Relaxed structures from a DFT study of F2 adsorbed on bare Si0.5Ge0.5(100), with buckled dimers (p(2×2))

They can include metastable forms and reference structures, such as a clean host or a free molecule. Learned potentials proposed many of the starting structures, and made any amorphous part.

A slab (F2Ge28H16Si28), relaxed in r2SCAN+rVV10 with the first 32 atoms held:
74
Lattice="11.0667 0 0 0 11.0667 0 0 0 27" pbc="T T F"
H 3.598 0.842 5.015
H 9.121 0.841 5.006
H 4.704 1.916 5.021
H 10.257 1.954 5.036
H 0.807 3.582 5.037
H 6.372 3.599 5.017
H 1.93 4.685 5.029
H 7.483 4.721 5.046
H 9.133 6.326 5.044
H 3.584 6.371 5
H 4.724 7.489 5.036
H 10.237 7.505 5.044
H 0.831 9.102 5.049
H 6.342 9.119 5.042
H 1.928 10.234 5.017
H 7.467 10.225 5.018
Ge 2.767 0 5.959
Ge 8.3 0 5.959
Si 0 2.767 5.959
Ge 5.533 2.767 5.959
Ge 2.767 5.533 5.959
Si 8.3 5.533 5.959
Si 0 8.3 5.959
Si 5.533 8.3 5.959
Si 1.383 1.383 7.343
Ge 6.917 1.383 7.343
Si 4.15 4.15 7.343
Ge 9.683 4.15 7.343
Si 1.383 6.917 7.343
Si 6.917 6.917 7.343
Ge 4.15 9.683 7.343
Ge 9.683 9.683 7.343
Si 2.726 2.816 8.677
Si 0.034 5.527 8.705
Ge 5.535 5.529 8.716
Ge 2.771 8.257 8.74
Si 8.25 8.308 8.69
Si 5.536 11.065 8.714
Ge 0.011 0.029 8.767
Ge 8.349 2.721 8.786
Ge 4.119 1.406 10.011
Si 6.94 4.147 10.035
Ge 9.626 6.889 10.01
Si 1.36 4.149 10.116
Si 1.421 9.676 10.056
Ge 6.889 9.682 10.148
Si 9.733 1.384 10.236
Ge 4.179 6.907 10.233
Ge 5.537 2.827 11.406
Si 8.216 5.529 11.385
Ge 11.052 8.314 11.394
Si 2.77 11.052 11.375
Si 0.059 2.772 11.556
Ge 2.72 5.483 11.613
Si 5.545 8.329 11.629
Ge 8.339 11.041 11.622
Si 1.508 1.363 12.85
Ge 9.619 4.198 12.846
Si 7.034 6.937 12.859
Si 4.045 9.713 12.87
Ge 6.945 1.501 12.971
Ge 4.113 4.01 12.991
Ge 1.441 7.065 13.013
Si 9.663 9.538 12.975
Si 4.821 0.686 13.647
Si 0.663 10.392 13.602
Si 10.377 6.313 13.661
Si 5.69 5.441 14.085
Ge 3.145 2.236 14.51
Ge 8.681 7.858 14.474
Ge 2.376 8.863 14.499
Ge 8.385 2.812 14.571
F 6.747 4.426 14.867
F 5.009 6.192 15.32

A slab (F2Ge28H16Si28), relaxed in r2SCAN+rVV10 with the first 32 atoms held:
74
Lattice="11.0667 0 0 0 11.0667 0 0 0 27" pbc="T T F"
H 3.598 0.842 5.015
H 9.121 0.841 5.006
H 4.704 1.916 5.021
H 10.257 1.954 5.036
H 0.807 3.582 5.037
H 6.372 3.599 5.017
H 1.93 4.685 5.029
H 7.483 4.721 5.046
H 9.133 6.326 5.044
H 3.584 6.371 5
H 4.724 7.489 5.036
H 10.237 7.505 5.044
H 0.831 9.102 5.049
H 6.342 9.119 5.042
H 1.928 10.234 5.017
H 7.467 10.225 5.018
Ge 2.767 0 5.959
Ge 8.3 0 5.959
Si 0 2.767 5.959
Ge 5.533 2.767 5.959
Ge 2.767 5.533 5.959
Si 8.3 5.533 5.959
Si 0 8.3 5.959
Si 5.533 8.3 5.959
Si 1.383 1.383 7.343
Ge 6.917 1.383 7.343
Si 4.15 4.15 7.343
Ge 9.683 4.15 7.343
Si 1.383 6.917 7.343
Si 6.917 6.917 7.343
Ge 4.15 9.683 7.343
Ge 9.683 9.683 7.343
Si 2.713 2.816 8.669
Si 0.045 5.531 8.706
Ge 5.55 5.514 8.73
Ge 2.774 8.253 8.738
Si 8.254 8.319 8.688
Si 5.537 11.052 8.712
Ge 11.063 0.043 8.759
Ge 8.344 2.724 8.787
Ge 4.119 1.411 9.984
Ge 9.634 6.901 10.001
Si 1.418 9.694 10.024
Si 1.356 4.141 10.12
Si 6.957 4.136 10.074
Si 9.721 1.388 10.24
Ge 4.18 6.9 10.231
Ge 6.892 9.678 10.156
Si 2.758 11.056 11.34
Ge 5.51 2.791 11.409
Si 8.263 5.548 11.397
Ge 0.009 8.351 11.382
Ge 8.298 0.009 11.637
Si 0.023 2.797 11.564
Ge 2.768 5.431 11.608
Si 5.588 8.27 11.631
Si 1.498 1.394 12.808
Si 4.164 9.779 12.788
Ge 9.567 4.15 12.918
Si 7.003 6.833 12.899
Ge 1.349 6.919 12.941
Si 9.582 9.517 12.949
Ge 6.968 1.554 13.032
Ge 4.178 4.018 13.033
Si 0.477 10.538 13.586
Si 4.843 0.767 13.652
Si 10.273 6.267 13.673
Ge 2.266 8.922 13.989
Si 6.078 5.024 14.124
Ge 3.114 2.257 14.505
Ge 8.623 7.857 14.476
Ge 7.873 3.293 14.582
F 5.627 5.561 15.578
F 2.553 8.726 15.705
